Relaxed structures: P63/mmc Ti3Al(10-10) on P42/mnm IrO2(101)

1 cell of Ti3Al(10-10) on 1 of IrO2(101), with [0001] along [010]; the film is strained by −3.3% and −4.7% in the plane and +4.2% along its normal. The learned potential PET-MAD placed the film on the substrate, for up to three pairs of terminations. DFT then relaxed up to 6 Å on each side of the interface, with the rest of the substrate held and the rest of the film rigid, and the same atoms of each slab alone.

The interface (6 Al, 10 Ir, 20 O and 18 Ti atoms), relaxed in r2SCAN+rVV10:
54
Lattice="4.4701 0 0 0 5.4736 0 0 0 40.32" pbc="T T F"
O 1.369 0.692 6.792
O 0.859 3.43 6.789
Ir 0.114 1.889 7.59
Ir 2.117 4.625 7.59
O 3.6 0.245 8.358
O 3.098 2.982 8.356
O 0.831 1.629 9.393
O 1.407 4.37 9.395
Ir 4.449 0.001 10.149
Ir 2.253 2.737 10.148
O 3.081 1.118 10.955
O 3.622 3.854 10.955
O 1.38 2.519 11.948
O 0.855 5.256 11.948
Ir 2.235 0.909 12.744
Ir 0 3.646 12.744
O 3.652 2.01 13.512
O 3.056 4.746 13.514
O 1.411 0.724 14.549
O 0.822 3.459 14.544
Ir 4.45 1.816 15.317
Ir 2.255 4.577 15.314
O 3.037 2.908 16.021
O 3.657 0.185 16.076
O 0.663 1.691 17.195
O 1.596 4.543 17.306
Ir 2.128 2.739 17.907
Ir 0.024 5.453 18.064
O 2.879 1.068 18.579
O 3.767 3.623 18.814
Ti 2.349 4.886 19.298
Ti 2.655 2.107 20.189
Ti 0.325 3.553 20.554
Al 0.391 0.705 20.711
Ti 2.604 0.488 22.232
Al 2.589 3.362 22.467
Ti 0.352 2.001 23.182
Ti 0.353 4.74 23.378
Ti 2.583 1.923 24.913
Ti 2.583 4.659 24.916
Al 0.349 3.29 25.84
Ti 0.348 0.553 25.975
Ti 2.583 3.29 27.412
Al 2.584 0.554 27.548
Ti 0.348 1.924 28.476
Ti 0.348 4.66 28.474
Ti 2.581 1.923 30.065
Ti 2.581 4.65 30.061
Al 0.347 0.551 30.996
Ti 0.347 3.287 31.173
Ti 2.583 0.547 32.501
Al 2.581 3.287 32.721
Ti 0.346 1.847 33.554
Ti 0.344 4.726 33.557

The strained slab of P63/mmc Ti3Al(10-10) alone (6 Al and 18 Ti atoms), relaxed in r2SCAN+rVV10:
24
Lattice="4.4701 0 0 0 5.4736 0 0 0 26.88" pbc="T T F"
Ti 2.603 1.979 6.575
Ti 2.604 4.501 6.575
Al 0.368 0.503 7.331
Ti 0.369 3.24 7.657
Ti 2.603 0.503 8.884
Al 2.604 3.24 9.146
Ti 0.369 1.872 10.067
Ti 0.369 4.608 10.069
Ti 2.604 1.872 11.66
Ti 2.604 4.607 11.663
Al 0.37 3.239 12.587
Ti 0.369 0.502 12.721
Ti 2.604 3.239 14.159
Al 2.605 0.503 14.295
Ti 0.369 1.873 15.223
Ti 0.369 4.609 15.22
Ti 2.602 1.872 16.812
Ti 2.602 4.598 16.808
Al 0.368 0.5 17.743
Ti 0.368 3.236 17.92
Ti 2.604 0.496 19.248
Al 2.602 3.236 19.468
Ti 0.367 1.796 20.301
Ti 0.365 4.675 20.304

The interface (6 Al, 10 Ir, 20 O and 18 Ti atoms), relaxed in r2SCAN+rVV10:
54
Lattice="4.4701 0 0 0 5.4736 0 0 0 40.32" pbc="T T F"
O 1.369 0.692 6.688
O 0.859 3.43 6.685
Ir 0.114 1.889 7.486
Ir 2.117 4.625 7.486
O 3.6 0.245 8.254
O 3.098 2.982 8.252
O 0.831 1.629 9.29
O 1.407 4.37 9.291
Ir 4.449 0.001 10.045
Ir 2.253 2.737 10.045
O 3.081 1.118 10.851
O 3.622 3.854 10.851
O 1.38 2.519 11.844
O 0.855 5.256 11.844
Ir 2.235 0.909 12.641
Ir 0 3.646 12.641
O 3.635 2.025 13.422
O 3.071 4.76 13.418
O 1.386 0.714 14.432
O 0.845 3.449 14.433
Ir 4.453 1.83 15.221
Ir 2.251 4.588 15.209
O 3.088 2.965 15.95
O 3.605 0.239 15.988
O 0.741 1.664 17.07
O 1.524 4.515 17.155
Ir 2.158 2.757 17.845
Ir 0.016 0.021 17.985
O 3.097 1.217 18.821
O 3.677 3.775 18.774
Ti 2.149 4.997 19.201
Al 2.072 2.263 20.16
Ti 4.345 1.039 20.467
Ti 4.376 3.925 20.633
Ti 2.15 0.33 22.136
Ti 2.206 3.239 22.463
Al 4.424 1.865 23.16
Ti 4.412 4.62 23.39
Ti 2.187 1.833 24.782
Al 2.188 4.571 24.918
Ti 4.423 0.467 25.846
Ti 4.422 3.203 25.843
Ti 2.188 0.465 27.464
Ti 2.187 3.203 27.46
Al 4.423 4.57 28.387
Ti 4.422 1.833 28.522
Ti 2.186 4.57 29.936
Al 2.186 1.834 30.078
Ti 4.422 0.447 31.023
Ti 4.425 3.223 31.024
Ti 2.185 0.448 32.582
Ti 2.188 3.21 32.584
Al 4.42 1.833 33.481
Ti 4.421 4.571 33.662

The strained slab of P63/mmc Ti3Al(10-10) alone (6 Al and 18 Ti atoms), relaxed in r2SCAN+rVV10:
24
Lattice="4.4701 0 0 0 5.4736 0 0 0 28" pbc="T T F"
Ti 2.206 4.896 6.988
Al 2.207 2.159 7.164
Ti 4.442 0.763 8.031
Ti 4.442 3.555 8.03
Ti 2.208 0.772 9.666
Ti 2.208 3.544 9.667
Al 4.442 2.158 10.531
Ti 4.443 4.896 10.728
Ti 2.207 2.156 12.129
Al 2.208 4.894 12.265
Ti 4.443 0.791 13.193
Ti 4.443 3.527 13.19
Ti 2.208 0.788 14.811
Ti 2.207 3.526 14.807
Al 4.443 4.893 15.734
Ti 4.442 2.157 15.869
Ti 2.206 4.893 17.283
Al 2.207 2.158 17.425
Ti 4.442 0.77 18.37
Ti 4.445 3.546 18.371
Ti 2.205 0.771 19.929
Ti 2.208 3.533 19.931
Al 4.44 2.156 20.828
Ti 4.441 4.894 21.009
